Relaxed structures: amorphous As36S50Se14

A learned potential made each cell by melting and quenching, and DFT then relaxed it at 0 K.

A cell of the glass, with its volume free (As36S50Se14), relaxed in r2SCAN+rVV10:
100
Lattice="13.841 0 0 0 13.841 0 0 0 13.841" pbc="T T T"
S 11.619 4.883 0.073
As 8.22 6.272 0.091
S 2.507 4.672 0.152
S 8.187 8.574 0.324
S 13.29 5.947 0.584
As 6.009 9.167 0.704
Se 3.275 12.177 0.772
Se 9.989 11.97 0.858
S 1.272 13.086 0.917
As 8.045 13.366 0.891
S 3.693 3.31 1.107
As 11.656 13.763 1.221
S 4.326 0.201 1.29
As 0.67 4.214 1.446
S 10.414 1.796 1.474
Se 10.038 5.488 1.514
S 7.023 5.401 1.804
As 5.01 6.474 2.047
S 1.375 8.352 2.259
S 12.279 10.314 2.49
S 6.978 12.356 2.671
S 5.734 8.469 2.873
Se 0.597 10.327 2.894
Se 6.786 1.806 3.456
S 12.25 3.668 3.527
Se 1.59 5.167 3.521
Se 12.201 13.774 3.621
S 1.829 1.33 3.657
As 10.8 1.928 3.712
As 0.208 7.109 3.758
Se 9.575 8.207 3.807
As 8.165 13.754 3.999
As 8.069 3.612 4.461
As 11.429 9.548 4.514
S 3.233 10.218 4.629
As 3.694 2.015 4.814
S 6.018 4.585 4.911
As 8.176 9.871 4.931
S 9.957 11.242 4.973
S 4.094 13.623 5.235
As 0.677 1.593 5.571
As 12.333 4.555 5.626
S 1.102 7.645 5.791
Se 4.308 7.036 5.874
As 1.358 9.934 5.883
S 10.264 5.429 5.976
As 6.674 6.474 5.958
Se 7.607 12.87 6.162
As 4.511 9.448 6.322
S 8.42 2.489 6.376
S 1.043 13.296 6.391
S 2.411 2.677 6.57
S 11.837 2.701 6.856
As 5.389 13.345 7.028
S 8.136 9.257 7.213
S 12.363 11.399 7.291
As 9.917 3.757 7.55
S 2.779 9.748 7.742
Se 5.716 1.76 7.818
S 10.015 9.391 7.947
As 13.344 13.253 8.044
S 6.957 5.695 8.109
As 10.265 11.7 8.163
As 4.779 5.152 8.409
S 12.792 5.912 8.649
S 9.656 1.05 8.943
As 2.79 12.908 9.019
As 0.183 4.123 9.29
As 2.105 6.95 9.367
As 5.447 10.665 9.601
S 7.372 11.903 9.649
S 4.368 6.91 9.728
S 0.755 12.221 9.669
S 2.591 1.198 9.87
As 4.823 1.486 10.063
S 12.469 8.934 10.168
As 11.168 0.416 10.435
S 4.731 3.759 10.4
S 10.758 11.961 10.402
S 8.331 3.637 10.466
S 10.036 6.492 10.708
S 1.526 5.319 10.786
S 2.123 8.826 10.806
S 3.985 12.011 10.763
As 12.263 6.031 10.889
As 8.074 1.429 10.966
Se 12.385 3.558 10.956
As 10.379 8.686 11.123
S 6.232 9.44 11.338
As 7.915 10.988 11.672
As 6.735 4.222 11.911
As 13.256 9.769 12.138
S 9.902 1.016 12.241
S 1.175 8.311 12.515
S 6.876 2.353 13.014
Se 6.601 12.543 12.992
S 1.437 0.653 13.281
Se 11.421 8.75 13.329
As 3.574 1.54 13.461
S 4.844 7.363 13.799

A cell of the glass, with its volume free (As36S50Se14), relaxed in r2SCAN+rVV10:
100
Lattice="13.9517 0 0 0 13.9517 0 0 0 13.9517" pbc="T T T"
As 7.574 6.281 0.195
S 2.811 7.474 0.325
As 2.579 9.749 0.273
As 12.938 13.096 0.333
Se 1.257 13.91 0.41
As 13.685 5.864 0.562
S 4.827 10.06 0.578
As 4.881 13.596 0.64
Se 4.204 4.632 0.875
S 9.515 5.479 1.092
S 7.794 8.376 1.117
S 12.005 0.65 1.733
S 1.481 6.837 1.728
Se 6.344 4.902 1.786
S 12.903 11.304 1.794
S 6.555 12.734 1.982
S 3.973 1.1 2.089
Se 13.102 4.483 2.424
As 9.476 8.322 2.663
As 2.181 13.782 2.674
As 5.144 9.78 2.805
Se 8.721 1.168 2.869
S 2.896 9.478 3.328
S 9.333 10.462 3.37
S 5.386 12.004 3.471
As 11.372 13.315 3.529
S 13.327 12.106 3.631
S 1.23 1.559 3.721
As 10.439 2.582 3.831
As 11.593 5.784 3.797
S 12.651 7.86 3.84
As 7.21 2.242 4.431
S 8.28 7.609 4.482
S 2.587 10.695 4.943
S 11.703 1.047 5.047
S 0.319 7.614 5.059
S 8.99 3.326 5.385
S 6.109 5.209 5.387
As 4.844 7.013 5.408
As 8.439 9.675 5.38
As 0.78 0.317 5.581
S 12.42 4.897 5.697
S 4.114 2.748 6.016
S 8.524 13.135 6.014
Se 6.774 0.518 6.119
S 2.928 13.629 6.124
S 10.279 8.956 6.581
S 2.985 9.606 6.629
As 12.824 6.943 6.67
As 5.212 10.214 6.811
S 3.352 6.121 6.853
S 0.797 2.024 7.049
S 6.188 8.196 6.964
Se 11.652 12.297 6.993
As 4.85 4.47 7.322
As 2.984 1.494 7.52
As 9.981 0.02 7.568
S 9.368 5.99 7.819
As 10.861 10.387 8.243
As 8.021 4.232 8.325
S 0.199 6.386 8.428
S 13.051 9.666 8.492
S 5.499 10.519 9.033
As 4.926 12.706 9.121
S 2.64 12.394 9.342
Se 8.783 12.923 9.416
S 9.656 3.097 9.475
As 8.347 7.188 9.456
Se 3.375 3.657 9.57
As 12.835 7.73 9.727
As 13.68 13.392 9.836
S 6.921 5.504 9.874
S 6.551 2.107 10.221
As 2.19 8.587 10.174
Se 1.266 1.265 10.523
S 3.843 7.134 10.49
S 11.815 0.41 10.73
S 13.812 2.924 10.731
As 10.582 12.47 10.974
As 8.638 1.943 11.11
As 2.761 5.21 11.241
S 5.592 12.812 11.255
S 0.415 7.889 11.407
As 10.275 9.119 11.354
S 0.224 11.786 11.442
Se 9.642 6.818 11.51
As 2.398 12.378 11.591
As 5.095 1.136 11.655
S 8.292 10.188 11.76
Se 3.331 10.075 11.863
Se 4.552 4.151 12.521
S 11.662 4.363 12.51
S 8.241 3.698 12.582
As 13.228 2.79 12.917
S 9.69 13.074 12.963
S 6.278 1.139 13.595
Se 11.131 9.642 13.552
As 9.078 11.005 13.728
S 0.95 4.078 13.828
As 10.022 3.548 13.926

A cell of the glass, with its volume free (As36S50Se14), relaxed in r2SCAN+rVV10:
100
Lattice="13.9017 0 0 0 13.9017 0 0 0 13.9017" pbc="T T T"
S 9.257 3.485 0.081
S 5.414 0.372 0.154
S 12.741 4.591 0.192
S 8.706 13.776 0.349
Se 9.83 9.25 0.557
S 7.768 3.565 1.418
S 13.687 9.996 1.453
Se 3.184 11.094 1.527
S 6.366 8.837 1.603
As 10.588 13.405 1.603
As 7.009 0.339 1.805
S 11.551 1.562 1.815
S 1.463 6.942 1.955
As 2.46 1.306 2.054
Se 6.638 11.877 2.202
Se 1.478 3.532 2.255
As 13.34 7.906 2.364
S 0.122 12.9 2.428
As 7.227 6.909 2.526
As 10.265 5.637 2.792
As 1.185 10.943 2.914
Se 4.397 5.876 3.21
S 9.258 7.725 3.222
S 4.313 1.663 3.315
S 8.459 4.292 3.272
As 4.501 12.013 3.326
S 1.126 0.294 3.636
As 2.097 7.38 4.105
S 5.939 7.019 4.357
S 9.457 0.361 4.475
S 13.818 8.254 4.499
S 4.566 10.195 4.737
Se 11.446 5.192 4.823
As 3.289 4.197 4.924
As 10.483 2.841 5.013
As 7.958 10.245 5.028
S 10.205 10.713 4.998
As 11.434 13.636 5.243
As 3.72 0.726 5.337
S 12.431 1.869 5.347
S 1.499 5.548 5.323
S 7.192 12.185 6.122
S 2.284 2.175 6.21
S 5.668 1.477 6.322
As 9.113 7.104 6.282
As 3.829 11.367 6.536
S 4.72 4.835 6.609
S 11.147 7.945 6.752
S 7.775 8.901 6.865
As 7.918 4.24 7.132
Se 13.011 10.739 7.064
As 10.658 10.139 7.152
As 8.811 0.636 7.268
S 9.834 2.871 7.376
As 3.717 7.814 7.403
S 10.784 13.471 7.455
S 2.727 9.855 7.722
As 4.636 2.884 7.764
Se 5.968 11.493 7.793
S 8.739 6.004 8.248
As 0.09 0.93 8.345
S 1.906 6.691 8.311
S 1.191 12.916 8.899
Se 6.753 3.31 8.968
Se 13.342 9.529 9.03
S 1.389 2.525 9.328
S 12.901 4.865 9.337
Se 5.22 7.634 9.257
S 8.624 13.515 9.432
As 5.189 0.263 9.825
Se 12.294 1.258 10.101
S 1.913 7.264 10.272
As 7.928 10.375 10.618
As 13.631 3.18 10.711
As 3.841 6.194 10.691
As 13.15 11.25 10.713
S 7.256 0.216 10.797
As 11.713 6.077 10.784
Se 4.198 12.168 10.787
S 9.205 8.46 10.875
As 2.035 13.184 11.026
S 4.405 1.897 11.231
S 10.218 4.443 11.208
S 9.781 11.634 11.239
S 6.991 5.202 11.857
S 1.203 11.239 11.864
S 12.577 9.55 12.205
As 10.416 9.773 12.261
S 6.774 10.441 12.596
As 9.033 5.469 12.824
Se 4.157 7.255 12.816
As 5.916 2.251 12.891
S 12.842 6.206 12.856
S 0.438 1.446 13.488
As 12.054 1.416 13.471
As 7.508 8.582 13.606
S 11.84 13.068 13.572
As 5.729 5.67 13.714
As 0.934 3.665 13.788
S 4.465 3.776 13.786

A cell of the glass, with its volume free (As36S50Se14), relaxed in r2SCAN+rVV10:
100
Lattice="14.0697 0 0 0 14.0697 0 0 0 14.0697" pbc="T T T"
S 11.156 2.51 0.2
S 4.482 5.109 0.373
S 10.777 7.888 0.36
S 0.335 11.13 0.355
S 6.734 7.708 0.497
As 6.768 5.463 0.653
Se 11.07 12.453 0.817
As 4.518 8.023 1.12
S 4.558 10.286 1.146
Se 7.785 11.423 1.145
S 12.695 1.618 1.246
Se 3.098 13.449 1.249
S 10.102 6.168 1.305
S 2.28 2.884 1.43
As 8.002 1.776 1.729
S 6.273 0.322 1.888
As 0.697 12.771 1.858
As 3.542 4.559 2.373
S 1.83 6.043 2.408
As 8.602 9.535 2.393
As 11.708 10.835 2.548
As 3.14 1.363 2.83
S 7.041 5.247 2.89
S 9.28 0.391 3.005
As 7.581 12.892 3.039
Se 6.46 3.133 3.114
S 1.795 11.235 3.236
S 10.258 6.613 3.282
S 6.794 8.937 3.716
As 12.456 6.342 3.867
S 9.839 10.781 3.853
Se 12.603 12.54 4.015
Se 1.126 1.036 4.11
S 12.658 4.076 4.188
As 2.356 7.45 4.156
S 4.422 6.723 4.779
As 0.466 11.522 5.044
Se 13.639 9.309 5.312
S 6.473 10.218 5.285
Se 3.998 12.78 5.256
S 9.543 3.8 5.47
S 6.961 0.663 5.608
Se 11.568 1.385 6.043
S 1.419 6.407 5.986
S 11.77 6.697 5.977
As 2.182 0.086 6.083
As 11.706 4.346 6.201
As 3.449 5.294 6.249
As 8.303 5.352 6.526
S 3.727 1.707 6.614
Se 6.24 3.986 6.626
S 8.443 13.733 6.583
S 2.789 9.625 6.696
As 5.227 0.003 6.918
As 6.623 8.62 6.933
S 13.105 0.298 7.176
S 8.846 8.51 7.263
As 0.725 8.955 7.408
As 9.589 1.382 7.572
S 11.441 10.649 7.65
As 9.196 10.668 7.893
S 3.912 6.126 8.316
S 0.534 11.107 8.395
S 6.023 10.175 8.514
As 2.788 11.047 8.473
S 8.832 4.962 8.713
As 5.511 4.583 8.85
As 0.16 3.532 9.044
S 10.39 13.987 9.103
As 12.497 0.598 9.374
S 12.045 2.809 9.398
S 7.253 6.054 9.373
As 2.019 0.571 9.856
As 11.537 11.238 9.854
S 7.223 0.089 10.192
As 5.256 8.821 10.185
Se 2.86 9.331 10.202
S 9.393 10.581 10.159
S 4.128 1.287 10.272
Se 14.047 5.5 10.303
As 5.173 13.316 10.56
S 1.139 2.424 10.778
S 12.65 9.556 10.928
S 9.317 2.535 11.552
Se 1.851 13.111 11.731
Se 6.035 10.312 11.901
S 10.959 5.561 12.027
As 7.394 1.4 12.071
As 12.808 4.265 12.164
S 11.677 10.237 12.606
As 10.544 0.984 12.665
S 5.199 13.428 12.863
As 12.33 7.111 12.965
As 3.235 0.532 13.097
As 3.838 10.317 13.062
S 3.479 8.069 13.165
As 12.805 12.229 13.225
S 8.601 14.014 13.323
S 13.948 0.753 13.967
S 13.511 5.431 13.976

A cell of the glass, with its volume free (As36S50Se14), relaxed in r2SCAN+rVV10:
100
Lattice="13.9542 0 0 0 13.9542 0 0 0 13.9542" pbc="T T T"
As 7.691 8.696 0.15
Se 4.66 2.292 0.374
S 5.117 6.808 0.386
S 12.564 1.34 0.543
S 8.94 6.953 0.884
S 1.74 12.726 0.856
S 12.675 7.231 1.132
As 3.742 8.435 1.153
S 3.462 13.527 1.217
S 5.002 10.387 1.339
S 9.209 0.894 1.411
Se 10.378 4.064 1.51
S 2.635 4.935 1.731
As 2.729 2.697 1.801
S 13.759 3.932 2.183
As 4.738 5.584 2.266
As 5.919 1.556 2.355
As 12.564 2.05 2.699
S 13.208 10.321 2.712
S 7.121 3.38 2.834
As 13.791 8.117 2.941
As 9.241 2.544 2.969
S 0.444 0.908 3.374
Se 4.044 7.606 3.422
Se 4.099 2.228 3.794
S 2.691 10.639 3.796
As 11.31 9.9 3.944
S 11.337 13.082 3.886
S 13.879 4.841 3.99
As 7.703 6.313 4.021
As 3.942 12.484 4.095
S 12.096 7.771 4.39
As 13.581 13.019 4.413
S 7.936 8.534 4.501
S 1.706 4.228 4.883
S 9.56 5.334 5.002
S 7.858 0.053 5.125
S 5.638 11.485 5.331
S 6.197 6.001 5.685
As 6.108 8.298 5.845
As 1.609 11.124 5.776
S 2.579 13.196 5.779
As 8.248 2.133 6.057
S 11.822 10.491 6.069
Se 10.646 2.018 6.211
As 11.09 12.707 6.156
Se 1.163 2.765 6.426
As 6.231 13.275 6.569
S 13.123 13.656 6.566
S 12.415 5.137 6.83
S 9.14 5.367 7.018
As 3.18 9.792 7.232
As 8.395 10.301 7.352
S 0.187 5.956 7.569
As 10.958 6.537 7.87
S 7.045 8.606 7.932
S 7.3 12.149 8.183
S 8.056 1.728 8.32
S 1.282 9.044 8.269
As 1.248 4.137 8.478
As 10.19 2.503 8.559
S 0.347 10.793 8.71
As 5.872 4.639 8.826
Se 4.002 6.39 8.755
Se 3.873 11.332 8.909
S 13.446 2.913 9.192
S 9.529 9.995 9.32
S 10.747 11.616 9.376
S 1.073 13.82 9.614
S 11.235 0.756 9.695
S 7.654 5.43 9.783
S 10.839 5.556 9.93
As 2.882 1.185 10.133
As 1.841 11.756 10.182
As 9.55 13.37 10.313
S 5.28 3.333 10.617
S 3.013 6.342 10.727
As 12.857 6.082 10.863
As 6.107 13.894 10.891
As 7.453 3.226 11.321
As 2.32 8.416 11.333
As 13.607 2.414 11.427
Se 6.963 11.676 11.619
S 3.894 13.733 11.598
Se 2.002 2.764 11.815
Se 7.53 7.671 11.898
S 11.866 7.819 11.932
S 4.34 9.108 12.273
S 7.02 1.102 12.536
Se 12.746 4.375 12.604
Se 10.355 13.251 12.613
As 8.873 5.906 12.819
S 1.268 7.289 13.003
S 7.333 4.257 13.328
As 4.255 11.15 13.29
As 13.378 8.584 13.448
As 8.325 12.272 13.574
S 1.931 11.008 13.708
Se 9.552 10.222 13.765
As 10.471 2.106 13.894

A cell of the glass, with its volume free (As36S50Se14), relaxed in r2SCAN+rVV10:
100
Lattice="13.845 0 0 0 13.845 0 0 0 13.845" pbc="T T T"
S 7.285 4.938 0.208
S 10.679 12.087 0.294
S 3.882 12.647 0.322
As 9.073 6.394 0.372
S 4.53 2.218 0.68
Se 5.082 8.295 0.897
Se 0.784 5.216 0.964
As 13.597 8.673 1.235
As 7.369 9.058 1.289
As 10.626 9.955 1.277
S 7.068 13.728 1.251
As 12.9 3.699 1.462
As 2.539 0.104 1.641
Se 9.74 2.202 1.726
S 0.933 12.477 2.271
As 7.422 1.769 2.418
S 4.071 5.312 2.427
S 11.529 5.174 2.602
Se 8.372 7.264 2.555
S 12.477 10.136 2.566
As 4.629 7.456 3.076
S 1.968 2.903 3.223
As 1.971 5.159 3.181
S 2.498 8.259 3.262
S 13.812 2.765 3.424
As 9.83 3.926 3.422
S 9.52 11.692 3.588
S 3.737 11.448 3.728
S 6.743 9.75 4.209
As 10.051 0.033 4.261
As 5.436 12.768 4.284
S 7.893 0.92 4.449
S 4.393 0.955 4.351
As 1.655 12.47 4.443
Se 12.844 13.239 4.818
S 10.983 2.793 5.036
S 0.77 10.474 5.13
As 2.677 9.264 5.309
As 8.182 11.242 5.299
S 6.085 4.551 5.541
As 13.814 6.841 5.458
As 7.369 8.161 5.709
As 4.3 5.792 6.219
S 11.993 7.827 6.431
S 9.114 9.434 6.368
Se 13.785 4.642 6.505
S 9.854 13.544 6.517
As 4.848 1.094 6.59
S 5.513 12.761 6.609
S 9.186 5.252 6.67
S 1.645 7.689 6.711
As 12.119 13.383 7.034
As 10.095 3.207 7.098
S 5.576 8.709 7.06
S 3.328 4.04 7.267
S 8.028 2.355 7.465
As 7.202 4.453 7.514
S 2.804 0.814 7.601
As 2.696 12.399 7.644
S 11.753 11.185 7.714
S 5.178 6.96 8.029
As 11.654 6.423 8.132
As 1.532 5.106 8.288
As 13.734 10.581 8.502
S 0.791 12.621 8.913
Se 12.793 2.767 9.034
S 4.264 11.779 9.182
Se 9.997 7.81 9.338
As 7.889 11.279 9.483
S 13.322 7.143 9.592
S 1.021 3.338 9.662
S 10.447 0.709 9.761
As 4.99 2.62 10.009
Se 7.076 13.492 10.004
S 4.109 4.758 10.288
S 9.646 4.442 10.49
S 6.453 9.792 10.484
S 2.598 9.275 10.594
Se 12.847 10.149 10.902
As 12.014 1.703 11.039
Se 3.414 1.205 11.218
S 12.635 6.028 11.154
As 3.28 11.402 11.166
S 9.353 11.474 11.216
As 10.343 6.483 11.259
As 9.044 13.706 11.406
S 6.667 2.828 11.477
S 13.017 12.263 11.696
As 6.748 5.121 11.888
As 0.913 8.768 11.946
Se 10.52 3.328 12.173
S 4.499 5.304 12.216
Se 5.468 10.786 12.162
As 2.82 2.648 13.068
S 8.285 8.239 13.16
As 5.415 0.369 13.512
S 11.784 8.598 13.691
S 12.661 12.279 13.69
Se 1.101 1.089 13.822
S 1.311 9.953 13.779
